Relaxed point defects in Ni3Mg10O16 (C2/m)

Each is one defect in a periodic cell, named by the atoms that it adds and removes. Nearby atoms may have rearranged, and its site needn't be the most stable one. Unless it was free, the lattice is the bulk crystal's, which may come from another functional.

One interstitial Cu atom (CuMg40Ni12O64, net moment 1 μB), relaxed in r2SCAN with the lattice free:
117
Lattice="0 -8.2847 0 -8.3064 0 -0.0339 -3.8741 12.4271 -16.5893" pbc="T T T"
O -10.249 4.14 -16.593
Mg -5.934 6.191 -16.579
Mg -10.096 6.261 -16.57
Ni -8.002 8.282 -16.601
Mg -10.096 10.303 -16.57
Mg -5.934 10.373 -16.579
O -6.124 8.282 -16.401
O -3.73 4.14 -14.745
O -7.894 8.282 -14.724
O -10.145 6.021 -14.564
O -10.145 10.543 -14.564
Ni -10.15 4.14 -14.547
Mg -8.069 6.191 -14.536
Mg -3.915 6.208 -14.525
O -5.999 6.405 -14.543
Ni -6.016 8.282 -14.524
O -5.999 10.159 -14.543
Mg -8.069 10.373 -14.536
Mg -3.915 10.357 -14.525
O -8.271 4.14 -14.351
O -4.138 8.282 -14.362
O -5.909 8.282 -12.591
O -3.977 1.888 -12.474
Mg -10.189 1.994 -12.537
O -8.128 2.248 -12.479
Mg -6.037 2.161 -12.521
O -10.05 4.14 -12.522
Ni -8.15 4.14 -12.472
O -8.128 6.032 -12.479
Mg -6.037 6.119 -12.521
Mg -10.189 6.285 -12.537
O -3.977 6.392 -12.474
Ni -3.998 8.282 -12.477
O -6.289 4.14 -12.401
O -10.454 8.282 -12.426
O -4.034 -0.003 -10.587
O -8.173 4.14 -10.575
Mg -10.248 -0.003 -10.399
Mg -6.095 -0.003 -10.402
O -10.231 2.073 -10.405
Mg -8.155 2.07 -10.413
O -6.075 2.052 -10.397
Mg -3.998 2.07 -10.402
Mg -10.241 4.14 -10.422
Mg -6.094 4.14 -10.381
O -10.231 6.206 -10.405
Mg -8.155 6.21 -10.413
O -6.075 6.227 -10.397
Mg -3.998 6.21 -10.402
O -8.16 -0.003 -10.199
O -4.007 4.14 -10.184
O -8.162 -1.893 -8.31
O -10.056 -0.003 -8.316
Ni -8.165 -0.003 -8.312
O -6.272 -0.003 -8.304
O -8.162 1.888 -8.31
Mg -10.239 2.069 -8.332
Mg -6.086 2.066 -8.319
O -4.011 2.248 -8.296
O -5.902 4.14 -8.305
Ni -4.009 4.14 -8.298
O -2.119 4.14 -8.287
O -4.011 6.032 -8.296
Mg -10.239 6.211 -8.332
Mg -6.086 6.213 -8.319
O -8.169 -0.003 -6.411
O -4.015 4.14 -6.399
Mg -8.178 -2.071 -6.226
O -6.095 -2.079 -6.213
Mg -4.013 -2.078 -6.213
O -1.944 -2.06 -6.195
Mg -6.096 -0.003 -6.246
Mg -1.933 -0.003 -6.202
Mg -8.178 2.066 -6.226
O -6.095 2.074 -6.213
Mg -4.013 2.073 -6.213
O -1.944 2.055 -6.195
Mg -6.08 4.14 -6.243
Mg -1.928 4.14 -6.222
O -4.009 -0.003 -6.006
O -8.142 4.14 -6.035
O -1.712 -4.145 -4.188
O -5.924 -0.003 -4.154
Ni -8.167 -4.145 -4.149
O -6.245 -4.145 -4.056
O -8.186 -2.259 -4.143
Mg -1.976 -2.155 -4.084
Mg -6.124 -2.056 -4.139
O -4.049 -1.893 -4.129
Ni -4.047 -0.003 -4.124
O -4.049 1.888 -4.129
Mg -6.124 2.051 -4.139
Mg -1.976 2.15 -4.084
O -8.186 2.253 -4.143
O -2.167 -0.003 -4.027
O -7.999 -4.145 -2.26
O -4.102 -0.003 -2.245
O -2.004 -6.414 -2.058
O -6.155 -6.254 -2.074
Mg -8.272 -6.164 -2.074
Mg -4.049 -6.186 -2.068
Ni -6.124 -4.145 -2.106
Mg -8.272 -2.126 -2.074
Mg -4.049 -2.104 -2.068
O -6.155 -2.035 -2.074
O -2.004 -1.876 -2.058
Cu -6.158 -0.003 -2.068
Ni -1.984 -0.003 -2.079
O -4.256 -4.145 -1.912
O -8.185 -0.003 -1.933
O -6.017 -4.145 -0.225
O -1.817 -0.003 -0.199
Ni -8.262 -0.003 -0.051
O -8.284 -6.398 -0.036
O -4.136 -6.026 -0.016
O -4.136 -2.264 -0.016
O -8.284 -1.892 -0.036
